Relaxed structures from a DFT study of the intrinsic stacking fault on (111) in a random zinc-blende Al0.5In0.5As alloy

They can include metastable forms and reference structures, such as a clean host or a free molecule. Learned potentials proposed many of the starting structures, and made any amorphous part.

The alloy (36 Al, 72 As and 36 In atoms), relaxed in r2SCAN:
144
Lattice="12.4909 -7.2116 0 0 14.4232 0 -2.0818 1.2019 20.4208" pbc="T T T"
Al 2.137 -1.221 0.396
Al 0.076 2.398 0.404
In 4.091 2.403 0.393
In 8.294 2.382 0.391
In 10.45 6.021 0.359
Al 6.171 6.054 0.415
In 8.268 9.605 0.435
Al 6.196 -1.234 0.47
In 10.434 -1.213 0.499
Al 2.103 6.004 0.495
In 0.09 9.615 0.477
Al 4.163 9.634 0.511
As 0.1 2.479 2.886
As 6.089 6.092 2.888
As 2.102 13.035 2.873
As 6.355 -1.244 2.967
As 8.299 2.269 3.022
As 4.005 2.43 3.022
As 2.068 6.006 3.008
As 10.415 5.993 2.98
As 4.198 9.618 3.008
As 8.233 -4.696 3.06
As 10.455 -1.02 3.115
As 0.164 9.526 3.112
Al 6.207 -3.561 3.844
In 4.152 -0.059 3.841
In 0.083 0.013 3.822
In 6.193 3.63 3.795
Al 2.046 3.653 3.841
Al 4.092 7.247 3.797
In 8.267 7.23 3.812
Al 2.162 10.755 3.838
In 10.446 -3.533 3.866
Al 8.339 -0.037 3.889
In 10.443 3.525 3.865
Al 0.067 7.198 3.904
As 6.248 -3.434 6.325
As 1.939 3.55 6.328
As 4.039 7.272 6.285
As 2.228 10.726 6.326
As 8.429 -0.063 6.384
As 0.11 0.038 6.45
As 6.196 3.608 6.397
As 0.036 7.178 6.396
As 8.336 7.228 6.411
As 10.422 -3.45 6.496
As 4.028 -0.063 6.468
As 10.432 3.451 6.47
Al 8.318 -2.39 7.221
In 6.238 1.141 7.243
Al 10.469 1.115 7.213
Al 2.045 8.4 7.195
In 6.192 8.49 7.221
In 0.086 11.957 7.244
Al 4.16 12.012 7.194
In 10.449 -5.942 7.301
Al 2.079 1.244 7.252
Al 0.021 4.826 7.252
In 4.064 4.827 7.275
In 8.334 4.78 7.312
As 4.14 11.997 9.645
As 8.299 -2.545 9.699
As 10.499 1.222 9.682
As 2.098 1.345 9.733
As 0.142 4.741 9.735
As 1.966 8.315 9.695
As 10.461 -5.883 9.923
As 6.137 1.276 9.855
As 4.18 4.852 9.932
As 8.238 4.886 9.914
As 6.333 8.356 9.855
As -0.006 11.908 9.86
In 10.434 -1.258 10.562
Al 0.063 2.432 10.614
Al 4.126 2.463 10.648
Al 2.09 5.994 10.587
Al 0.004 9.57 10.611
In 4.112 9.562 10.597
Al 8.339 9.579 10.646
In 6.227 -1.217 10.661
In 2.082 -1.146 10.651
In 8.355 2.394 10.686
Al 6.237 6.042 10.687
In 10.418 6.051 10.772
As 2.059 5.994 13.044
As 0.029 2.269 13.079
As 4.181 2.299 13.113
As 6.375 6.085 13.147
As 8.293 9.488 13.12
As -0.031 9.753 13.105
As 10.27 -1.183 13.185
As 4.002 9.712 13.206
As 2.067 -1.173 13.3
As 6.212 -1.088 13.299
As 8.476 2.348 13.311
As 10.434 6.024 13.408
In 10.417 -3.672 14.013
Al 4.115 0.012 14.031
Al 8.302 0.006 14.046
In 6.279 3.609 14.042
In 4.165 7.225 14.028
In -0.036 7.258 13.983
Al 1.999 10.87 13.982
Al 0.017 0.008 14.073
In 2.086 3.566 14.076
Al 10.44 3.636 14.058
Al 8.366 7.215 14.1
In 6.22 10.814 14.067
As 2.017 10.775 16.432
As 8.295 -0.042 16.492
As 4.012 0.093 16.487
As 0.018 0.175 16.549
As 10.309 3.67 16.518
As 10.559 -3.693 16.643
As 0.025 7.055 16.593
As 8.369 7.258 16.617
As 2.12 3.631 16.74
As 6.23 3.765 16.678
As 4.267 7.141 16.656
As 6.229 10.66 16.683
In 6.191 1.232 17.404
In 10.42 1.188 17.419
Al 8.327 4.871 17.387
In 4.095 12.039 17.417
In -0.018 12.096 17.408
Al 10.454 -6.007 17.452
In 8.38 -2.477 17.466
Al 2.06 1.248 17.464
Al 0.03 4.766 17.476
Al 4.164 4.84 17.495
Al 6.267 8.331 17.467
In 2.098 8.377 17.503
As 8.376 4.763 19.859
As 6.123 8.34 19.938
As 2.099 1.099 19.965
As 6.126 1.076 20.021
As -1.918 1.254 19.951
As -0.104 4.913 19.951
As 4.113 4.944 19.963
As -1.958 8.355 20.04
As 0.137 12.077 20.043
As 8.429 -2.504 20.089
As 2.039 8.465 20.15
As 4.026 12.072 20.063

The alloy (36 Al, 72 As and 36 In atoms), relaxed in r2SCAN:
144
Lattice="12.4909 -7.2116 0 0 14.4232 0 0 -2.4039 20.4181" pbc="T T T"
Al 2.139 -1.169 0.394
In 6.154 -1.181 0.444
In 0.046 2.362 0.428
Al 4.186 2.405 0.439
Al 8.248 2.476 0.39
In 10.368 6.018 0.399
In 0.017 9.666 0.4
In 10.364 -1.239 0.482
In 2.19 5.971 0.489
Al 6.27 6.015 0.463
Al 4.217 9.595 0.469
Al 8.296 9.557 0.465
As 2.167 -1.1 2.878
As 8.167 2.505 2.869
As 4.17 9.423 2.929
As 8.441 -4.864 2.964
As 4.155 2.41 2.966
As 12.481 2.396 3.016
As 6.293 6.009 2.973
As 10.328 6.133 3.027
As 10.367 -1.345 3.095
As 6.07 -1.17 3.063
As 0.057 2.582 3.059
As 2.253 5.902 3.122
In 6.241 -3.672 3.849
In 8.259 0.048 3.804
Al 4.112 0.068 3.841
Al 6.171 3.648 3.782
In 10.336 3.644 3.816
Al 4.255 7.13 3.843
Al 8.296 7.246 3.833
In 2.15 10.854 3.828
Al 10.432 -3.668 3.888
In 0.032 0.09 3.87
Al 2.151 3.575 3.893
In 0.043 7.126 3.869
As 4.013 -0.049 6.329
As 6.116 3.664 6.274
As 4.317 7.111 6.329
As 8.333 7.376 6.318
As 10.522 -3.683 6.383
As 8.276 0.012 6.404
As 2.115 3.562 6.388
As 10.41 3.629 6.413
As 6.118 -3.67 6.475
As 0.008 0.155 6.498
As 0.034 7.054 6.476
As 2.194 10.859 6.455
Al 10.397 -6.002 7.229
In 8.332 -2.463 7.23
Al 0.064 4.717 7.215
Al 4.122 4.787 7.19
In 8.263 4.883 7.224
In 2.178 8.352 7.248
Al 6.248 8.402 7.193
Al 4.165 -2.358 7.251
Al 2.096 1.219 7.26
In 6.14 1.223 7.278
In 10.424 1.176 7.305
In 0.038 12.086 7.298
As 6.222 8.389 9.644
As 10.377 -6.148 9.707
As 4.178 -2.257 9.732
As 2.217 1.138 9.741
As 4.038 4.711 9.689
As 0.09 4.828 9.687
As 8.227 -2.324 9.843
As 6.254 1.246 9.934
As 10.321 1.284 9.907
As 8.408 4.755 9.855
As 2.08 8.306 9.867
As 0.049 12.146 9.918
Al 2.139 -1.173 10.614
Al 6.213 -1.149 10.64
In 0.021 2.35 10.575
Al 4.166 2.395 10.585
Al 2.082 5.967 10.623
In 6.182 5.953 10.595
Al 10.422 5.972 10.642
In 8.303 -4.814 10.659
In 10.441 -1.206 10.69
Al 8.316 2.437 10.672
In 4.171 9.676 10.656
In 0.008 9.657 10.771
As 4.141 2.4 13.04
As 2.109 -1.338 13.077
As 6.274 -1.329 13.103
As 8.461 2.473 13.127
As 10.385 5.875 13.113
As 2.047 6.146 13.126
As 12.351 -4.793 13.201
As 6.071 6.089 13.203
As 8.29 -4.695 13.299
As 10.562 -1.258 13.317
As 4.159 9.644 13.307
As 0.024 9.626 13.407
Al 10.376 -3.601 14.05
In 0.01 -0.07 14.032
In 4.185 -0.037 14.025
In 8.358 0.002 14.024
In 2.044 3.648 14.008
In 6.262 3.603 14.03
In 8.297 7.196 14.019
Al 4.081 7.267 13.993
Al 6.203 -3.601 14.072
Al 10.442 3.602 14.093
Al 0.027 7.247 14.084
Al 2.102 10.82 14.062
As 4.101 7.181 16.444
As 10.355 -3.645 16.494
As 6.101 -3.522 16.545
As 2.099 10.995 16.53
As 12.379 0.08 16.553
As 2.106 3.443 16.624
As 10.434 3.646 16.607
As 8.306 7.033 16.622
As 0.148 -0.09 16.67
As 4.232 0.036 16.672
As 8.298 0.17 16.652
As 6.378 3.512 16.661
In 10.427 -6.095 17.43
In 12.482 -2.42 17.416
Al 4.123 -2.317 17.431
In 8.279 -2.335 17.438
Al 10.369 1.273 17.408
In 6.208 8.398 17.441
In 2.069 8.506 17.431
Al 0.029 11.996 17.427
Al 2.158 1.126 17.455
Al 6.245 1.219 17.525
Al 8.353 4.739 17.478
In 4.216 4.762 17.46
As 4.061 -2.301 19.919
As 2.214 1.137 19.924
As 10.287 1.151 19.891
As 0.1 11.902 19.909
As 10.296 -6.12 20.043
As 6.201 1.246 20.026
As 0.034 4.767 20.033
As 8.211 4.85 19.961
As 8.281 -2.272 20.066
As 4.304 4.874 20.084
As 6.256 8.321 20.096
As 2.251 8.487 20.075

The alloy (36 Al, 72 As and 36 In atoms), relaxed in r2SCAN:
144
Lattice="12.4909 -7.2116 0 0 14.4232 0 2.0818 1.2019 20.4196" pbc="T T T"
In 12.458 -4.815 0.419
In 2.113 -1.158 0.369
Al 6.28 -1.227 0.436
Al 4.22 2.411 0.385
In 8.272 2.438 0.402
In 12.429 2.384 0.427
Al 10.327 6.055 0.373
Al 10.377 -1.237 0.52
In 2.105 5.98 0.46
Al 6.284 6.01 0.472
In 4.27 9.609 0.519
Al 8.328 9.609 0.471
As 6.247 -1.395 2.904
As 4.254 2.488 2.871
As 10.247 6.096 2.855
As 12.413 -4.694 3.045
As 10.525 -1.248 3.003
As 8.172 2.444 3.03
As 6.242 6.013 2.99
As 8.359 9.607 2.981
As 2.082 13.219 2.99
As 12.446 2.267 3.051
As 2.129 6.184 3.087
As 4.328 9.521 3.144
Al 10.374 -3.578 3.834
In 8.311 -0.053 3.837
In 4.236 0.028 3.833
In 10.35 3.649 3.81
Al 6.205 3.661 3.829
Al 8.258 7.247 3.79
In 12.419 7.235 3.803
Al 6.332 10.744 3.85
Al 12.514 -0.044 3.901
In 2.121 3.683 3.874
Al 4.231 7.185 3.897
In 2.11 10.742 3.859
As 10.413 -3.443 6.319
As 6.098 3.549 6.32
As 8.204 7.27 6.281
As 6.398 10.721 6.333
As 12.604 -0.066 6.391
As 10.361 3.617 6.408
As 4.2 7.169 6.392
As 12.494 7.229 6.403
As 8.192 -0.061 6.466
As 4.276 0.038 6.459
As 2.096 3.759 6.5
As 2.111 10.662 6.467
Al 8.328 -2.411 7.191
Al 12.481 -2.394 7.219
In 10.406 1.141 7.23
Al 2.149 8.327 7.217
Al 6.207 8.394 7.192
In 10.352 8.486 7.225
In 4.254 11.954 7.249
Al 6.245 1.246 7.257
In 2.118 1.265 7.297
Al 4.185 4.823 7.258
In 8.22 4.826 7.275
In 12.507 4.783 7.31
As 8.296 -2.426 9.641
As 12.459 -2.545 9.695
As 6.257 1.347 9.74
As 4.303 4.739 9.741
As 6.121 8.315 9.693
As 2.172 8.434 9.688
As 10.299 1.276 9.841
As 2.13 1.324 9.917
As 8.333 4.85 9.931
As 12.406 4.889 9.91
As 10.492 8.353 9.857
As 4.159 11.906 9.869
Al 12.504 -4.845 10.636
In 10.384 -1.217 10.648
Al 4.217 2.43 10.621
Al 8.293 2.46 10.644
In 2.105 5.951 10.564
Al 6.248 5.999 10.593
Al 4.166 9.57 10.628
In 8.269 9.561 10.59
In 6.246 -1.143 10.664
In 12.515 2.396 10.678
Al 10.397 6.033 10.673
In 2.094 13.262 10.782
As 12.472 -4.937 13.105
As 4.184 2.272 13.088
As 8.36 2.293 13.107
As 6.226 6.011 13.051
As 10.545 6.063 13.128
As 4.134 9.753 13.13
As 1.947 6.026 13.189
As 8.165 9.708 13.198
As 6.237 -1.164 13.317
As 10.373 -1.095 13.283
As 12.641 2.348 13.301
As 2.113 13.238 13.419
In 10.393 -3.621 14.033
Al 8.293 0.014 14.047
Al 12.457 0.003 14.019
In 2.085 3.546 14.043
In 6.26 3.569 14.034
In 8.355 7.222 14.017
In 4.122 7.255 14.016
Al 6.172 10.876 13.992
Al 4.185 0.017 14.098
In 10.449 3.599 14.061
Al 12.519 7.21 14.073
Al 2.102 10.848 14.07
As 6.198 10.786 16.442
As 12.43 -0.048 16.455
As 8.201 0.095 16.51
As 1.946 10.883 16.532
As 10.407 -3.784 16.642
As 4.18 0.192 16.582
As 4.17 7.05 16.636
As 8.477 7.129 16.643
As 12.502 7.258 16.575
As 2.21 3.528 16.683
As 6.302 3.637 16.682
As 10.395 3.751 16.703
In 8.309 -2.396 17.407
Al 2.068 1.19 17.428
Al 12.464 4.907 17.412
In 2.038 8.389 17.411
In 6.303 8.356 17.435
In 4.13 12.087 17.378
In 12.503 -2.456 17.476
In 10.378 1.226 17.476
Al 6.252 1.28 17.454
Al 4.225 4.731 17.473
Al 8.325 4.836 17.49
Al 10.445 8.345 17.505
As 4.265 4.705 19.949
As 12.454 4.953 19.901
As 14.442 8.346 19.904
As 8.458 -2.342 20.045
As 14.443 1.089 20.031
As 6.411 1.265 19.952
As 8.222 4.914 19.961
As 10.373 8.445 20.013
As 4.203 11.975 19.999
As 12.368 -2.347 20.102
As 10.425 1.1 20.119
As 6.376 8.363 20.053

The alloy (36 Al, 72 As and 36 In atoms), relaxed in r2SCAN:
144
Lattice="12.4909 -7.2116 0 0 14.4232 0 0 -2.4039 20.4172" pbc="T T T"
In 10.368 -6.011 0.417
Al 4.2 -2.362 0.416
Al 2.143 1.216 0.379
In 6.157 1.216 0.433
In 10.361 1.236 0.368
Al 8.254 4.857 0.412
Al 6.261 8.373 0.45
In 0.012 12.087 0.373
Al 8.284 -2.469 0.482
In 0.05 4.734 0.463
Al 4.205 4.786 0.454
In 2.183 8.415 0.471
As 4.221 -2.213 2.882
As 2.192 1.277 2.888
As 8.159 4.886 2.922
As 6.233 8.285 2.936
As 8.46 -2.498 2.953
As 10.437 1.208 2.976
As 4.119 4.791 2.96
As 0.013 12.061 2.988
As 10.276 -5.993 3.054
As 6.118 1.314 3.073
As 0.034 4.591 3.091
As 2.244 8.341 3.093
In 6.243 -3.637 3.815
In 8.281 -0.008 3.795
Al 4.134 0.065 3.83
Al 2.14 3.56 3.849
Al 6.161 3.671 3.818
In 10.332 3.672 3.813
Al 4.238 7.115 3.83
Al 8.27 7.212 3.824
Al 10.432 -3.677 3.887
In 0.029 0.102 3.859
In 0.045 7.115 3.858
In 2.174 10.86 3.86
As 4.02 -0.067 6.324
As 6.123 3.672 6.313
As 4.309 7.088 6.325
As 8.333 7.365 6.316
As 10.519 -3.67 6.389
As 8.275 -0.023 6.403
As 2.121 3.564 6.362
As 10.412 3.649 6.417
As 6.104 -3.673 6.452
As 0.013 0.179 6.492
As 0.024 7.052 6.47
As 2.19 10.857 6.489
Al 10.394 -5.995 7.219
Al 2.109 1.223 7.245
Al 0.068 4.717 7.21
Al 4.118 4.779 7.207
In 2.173 8.34 7.246
Al 6.24 8.393 7.17
In 8.317 -2.485 7.25
Al 4.166 -2.365 7.267
In 6.147 1.211 7.272
In 10.412 1.181 7.283
In 8.269 4.886 7.258
In 0.038 12.108 7.303
As 6.216 8.391 9.627
As 10.376 -6.15 9.698
As 4.182 -2.262 9.746
As 2.223 1.137 9.728
As 4.033 4.706 9.705
As 0.095 4.828 9.682
As 8.22 -2.338 9.859
As 6.258 1.24 9.933
As 10.318 1.283 9.888
As 8.411 4.753 9.882
As 2.077 8.296 9.866
As 0.048 12.151 9.924
Al 2.142 -1.169 10.613
In 0.024 2.348 10.558
Al 4.169 2.386 10.589
Al 2.08 5.964 10.637
In 6.18 5.961 10.593
In 8.3 -4.83 10.662
In 10.439 -1.205 10.672
Al 6.214 -1.149 10.655
Al 8.32 2.427 10.681
Al 10.423 5.979 10.654
In 4.166 9.667 10.657
In 0.005 9.655 10.758
As 4.142 2.394 13.044
As 2.11 -1.326 13.077
As 6.275 -1.32 13.12
As 8.468 2.465 13.137
As 10.385 5.892 13.125
As 2.046 6.15 13.14
As 12.354 -4.781 13.18
As 6.076 6.102 13.202
As 8.289 -4.7 13.299
As 10.56 -1.248 13.298
As 4.15 9.643 13.307
As 0.021 9.632 13.395
Al 10.378 -3.59 14.024
In 0.014 -0.049 14.027
In 2.045 3.646 14.005
In 6.264 3.61 14.01
Al 4.086 7.266 14.005
Al 6.199 -3.604 14.056
In 4.182 -0.039 14.051
In 8.365 -0.004 14.056
Al 10.447 3.613 14.087
In 8.295 7.199 14.054
Al 0.017 7.254 14.081
Al 2.093 10.829 14.055
As 10.367 -3.628 16.462
As 6.091 -3.54 16.521
As 4.115 7.171 16.459
As 2.08 11 16.524
As 12.359 0.09 16.55
As 2.106 3.438 16.622
As 6.385 3.508 16.634
As 10.445 3.664 16.6
As 0.151 -0.055 16.663
As 4.227 0.019 16.706
As 8.312 0.137 16.695
As 8.306 7.038 16.665
In 10.433 -6.06 17.419
Al 4.119 -2.352 17.424
In 8.267 -2.39 17.437
Al 10.364 1.306 17.418
In -0.001 4.804 17.4
In 2.061 8.501 17.386
Al 0.026 12.044 17.421
Al 2.161 1.134 17.483
Al 6.255 1.219 17.5
In 4.221 4.74 17.45
Al 8.359 4.723 17.47
In 6.206 8.409 17.475
As 4.062 -2.475 19.9
As 0.103 -2.27 19.895
As 10.28 1.328 19.898
As 8.227 4.757 19.946
As 10.3 -5.936 20.02
As 2.242 1.147 19.961
As 6.242 1.298 19.975
As 0.037 4.809 20.009
As 2.213 8.477 20.01
As 8.255 -2.559 20.058
As 4.301 4.718 20.073
As 6.221 8.372 20.138

The alloy (36 Al, 72 As and 36 In atoms), relaxed in r2SCAN:
144
Lattice="12.4909 -7.2116 0 0 14.4232 0 2.0818 1.2019 20.4204" pbc="T T T"
Al 2.132 1.209 0.334
In 12.498 4.857 0.347
In 6.19 1.224 0.379
In 10.381 1.211 0.442
Al 4.234 4.807 0.432
Al 8.261 4.858 0.405
In 10.357 8.417 0.436
Al 4.222 12.011 0.442
Al 8.259 -2.47 0.479
In 12.521 -2.425 0.463
In 2.156 8.387 0.477
Al 6.257 8.393 0.47
As 2.101 1.235 2.809
As 4.271 4.876 2.926
As 8.208 4.915 2.913
As 4.319 11.954 2.923
As 8.298 -2.537 2.958
As 6.288 1.377 2.995
As 12.508 4.795 2.957
As 6.211 8.399 2.973
As 12.361 -2.378 3.091
As 10.54 1.124 3.072
As 2.109 8.206 3.101
As 10.25 8.476 3.082
In 4.206 0.018 3.825
In 10.337 3.631 3.809
In 2.108 3.663 3.838
Al 6.242 3.688 3.821
Al 4.219 7.173 3.849
Al 8.234 7.239 3.826
In 12.473 7.262 3.791
In 2.145 10.74 3.822
Al 6.287 10.735 3.811
Al 10.346 -3.593 3.86
Al 12.527 -0.063 3.93
In 8.321 -0.047 3.855
As 10.408 -3.44 6.343
As 6.12 3.555 6.318
As 8.192 7.26 6.318
As 6.37 10.702 6.311
As 12.607 -0.063 6.423
As 10.35 3.609 6.413
As 4.197 7.171 6.362
As 12.522 7.259 6.398
As 2.115 10.667 6.441
As 8.187 -0.069 6.484
As 4.257 0.03 6.46
As 2.097 3.764 6.477
Al 8.305 -2.426 7.182
Al 12.485 -2.396 7.229
Al 6.235 1.243 7.245
Al 4.192 4.826 7.231
Al 2.156 8.335 7.209
Al 6.192 8.388 7.201
In 10.357 8.481 7.226
In 10.4 1.138 7.25
In 2.13 1.286 7.323
In 8.226 4.821 7.312
In 12.508 4.796 7.272
In 4.247 11.952 7.258
As 8.29 -2.432 9.635
As 12.464 -2.546 9.705
As 6.255 1.347 9.732
As 4.304 4.742 9.719
As 6.115 8.314 9.702
As 2.18 8.443 9.681
As 2.134 1.337 9.937
As 10.3 1.276 9.861
As 12.405 4.893 9.879
As 10.498 8.354 9.86
As 4.159 11.906 9.874
As 8.338 4.847 9.959
Al 4.226 2.441 10.621
In 2.111 5.959 10.554
Al 6.244 5.994 10.593
Al 4.164 9.572 10.638
In 8.268 9.558 10.589
Al 12.503 -4.842 10.655
In 10.38 -1.223 10.65
In 6.246 -1.142 10.66
In 12.522 2.406 10.671
Al 8.287 2.453 10.656
Al 10.408 6.035 10.679
In 2.086 13.262 10.765
As 6.22 5.994 13.049
As 12.466 -4.933 13.128
As 4.189 2.279 13.086
As 8.348 2.283 13.121
As 10.55 6.069 13.135
As 4.126 9.753 13.139
As 1.947 6.034 13.176
As 8.159 9.704 13.197
As 6.231 -1.172 13.31
As 10.366 -1.097 13.289
As 12.643 2.355 13.295
As 2.101 13.24 13.4
In 10.379 -3.621 14.048
Al 12.457 0.009 14.01
In 2.092 3.558 14.034
In 10.445 3.597 14.046
In 8.345 7.215 14.007
In 4.128 7.25 14.008
Al 6.167 10.871 13.995
Al 4.175 0.011 14.067
Al 8.281 0.002 14.058
In 6.258 3.563 14.07
Al 12.524 7.213 14.096
Al 2.099 10.863 14.076
As 12.452 -0.032 16.446
As 6.198 10.782 16.446
As 8.184 0.075 16.525
As 4.164 0.183 16.538
As 1.955 10.921 16.543
As 4.194 7.051 16.625
As 8.467 7.124 16.63
As 12.521 7.263 16.61
As 10.398 -3.778 16.659
As 2.235 3.556 16.673
As 6.305 3.622 16.728
As 10.395 3.742 16.684
In 12.516 -2.452 17.436
In 8.294 -2.408 17.448
Al 2.099 1.226 17.42
Al 6.208 1.242 17.447
In 10.371 1.217 17.435
Al 12.443 4.899 17.427
In 2.076 8.419 17.361
In 4.151 12.104 17.399
Al 4.24 4.753 17.504
Al 8.341 4.831 17.483
Al 10.438 8.334 17.479
In 6.307 8.36 17.452
As 6.156 1.104 19.931
As 2.164 1.326 19.887
As 8.335 4.915 19.947
As 12.355 4.9 19.912
As 12.376 -2.326 20.041
As 4.315 4.775 19.989
As 2.105 8.432 19.96
As 10.299 8.369 19.96
As 4.302 12.064 20.026
As 10.367 1.042 20.055
As 6.384 8.346 20.076
As 8.309 11.97 20.1

The alloy (36 Al, 72 As and 36 In atoms), relaxed in r2SCAN:
144
Lattice="12.4909 -7.2116 0 0 14.4232 0 -2.0818 1.2019 20.4203" pbc="T T T"
Al 2.134 1.228 0.349
Al 8.292 4.833 0.335
In 6.209 1.176 0.418
In 10.363 1.197 0.441
Al 4.187 4.809 0.441
In 10.394 8.408 0.366
Al 4.181 12.006 0.446
In 0.032 12.056 0.415
Al 8.241 -2.432 0.482
In 0.064 4.794 0.46
In 2.142 8.424 0.497
Al 6.231 8.416 0.466
As 2.134 1.37 2.832
As 8.363 4.79 2.796
As 4.047 4.907 2.935
As 4.133 11.898 2.933
As 10.437 -5.989 2.984
As 8.183 -2.371 2.963
As 6.091 8.485 2.961
As 0.146 11.937 3.048
As 10.43 1 3.076
As 6.365 1.115 3.051
As 0.121 4.884 3.09
As 2.038 8.407 3.131
In 4.137 -0.035 3.829
In 10.428 3.524 3.832
Al 2.103 3.642 3.831
In 6.214 3.635 3.758
Al 4.098 7.241 3.827
In 8.27 7.225 3.769
Al 6.192 10.834 3.809
In 10.396 -3.522 3.86
Al 8.355 -0.076 3.887
In 0.102 0.023 3.852
Al 0.032 7.194 3.922
Al 2.144 10.752 3.865
As 6.252 -3.448 6.305
As 1.969 3.531 6.327
As 4.046 7.257 6.32
As 8.442 -0.076 6.389
As 10.424 3.456 6.449
As 6.206 3.606 6.372
As 0.022 7.182 6.415
As 8.337 7.233 6.381
As 2.222 10.713 6.352
As 10.405 -3.438 6.494
As 4.019 -0.066 6.464
As 0.117 0.042 6.482
Al 8.307 -2.395 7.233
In 6.241 1.136 7.217
Al 10.462 1.124 7.223
Al 0.028 4.816 7.229
Al 2.043 8.388 7.21
In 6.199 8.484 7.231
Al 4.163 12.004 7.181
In 10.443 -5.934 7.288
Al 2.089 1.241 7.28
In 4.083 4.81 7.294
In 8.332 4.789 7.297
In 0.077 11.955 7.253
As 4.14 11.994 9.634
As 8.291 -2.542 9.708
As 10.495 1.231 9.689
As 0.145 4.737 9.717
As 1.96 8.312 9.709
As 2.097 1.344 9.756
As 6.135 1.277 9.834
As 10.455 -5.876 9.912
As 4.18 4.845 9.947
As 8.236 4.893 9.897
As 6.336 8.359 9.863
As -0.013 11.904 9.87
In 10.44 -1.259 10.547
Al 0.055 2.437 10.616
Al 2.087 5.99 10.59
Al 0.001 9.57 10.631
In 4.11 9.562 10.597
In 2.084 -1.154 10.653
In 6.217 -1.211 10.658
In 8.347 2.402 10.676
Al 4.133 2.455 10.657
Al 6.239 6.041 10.685
Al 8.342 9.584 10.654
In 10.412 6.058 10.764
As 2.063 5.991 13.049
As 0.022 2.28 13.082
As 4.197 2.284 13.121
As 6.385 6.076 13.142
As 8.306 9.492 13.128
As -0.03 9.752 13.13
As 10.28 -1.182 13.171
As 4.005 9.702 13.207
As 2.071 -1.178 13.303
As 6.207 -1.092 13.295
As 8.475 2.357 13.298
As 10.431 6.031 13.398
In 10.417 -3.655 14.042
Al 8.303 0.008 14.007
In 4.179 7.213 14.026
In -0.033 7.25 14.002
Al 2.009 10.868 13.995
Al 0.017 0.011 14.055
Al 4.116 0.002 14.054
In 2.099 3.557 14.061
In 6.283 3.608 14.057
Al 10.43 3.649 14.057
Al 8.362 7.217 14.101
In 6.223 10.808 14.058
As 8.294 -0.029 16.441
As 2.034 10.781 16.447
As 4.009 0.079 16.519
As 0.005 0.186 16.523
As 10.282 3.703 16.519
As 0.022 7.052 16.619
As 8.352 7.266 16.617
As 10.543 -3.661 16.682
As 2.136 3.616 16.72
As 6.226 3.761 16.695
As 4.291 7.118 16.654
As 6.232 10.655 16.672
Al 10.435 -5.999 17.418
In 6.204 1.226 17.393
In 10.403 1.213 17.368
Al 8.298 4.897 17.419
In -0.023 12.107 17.368
In 8.345 -2.435 17.464
Al 2.039 1.243 17.459
Al 0.069 4.746 17.477
Al 4.159 4.822 17.518
Al 6.264 8.341 17.487
In 2.128 8.362 17.464
In 4.123 12.025 17.453
As -1.966 1.295 19.886
As 0.148 4.767 19.949
As 8.236 4.888 19.901
As 6.209 1.046 20
As 1.987 1.106 19.951
As 10.436 1.231 19.97
As 4.149 4.892 19.995
As 6.125 8.378 19.965
As 0.127 12.068 19.986
As 8.213 -2.302 20.077
As 2.198 8.352 20.092
As 4.133 11.992 20.108
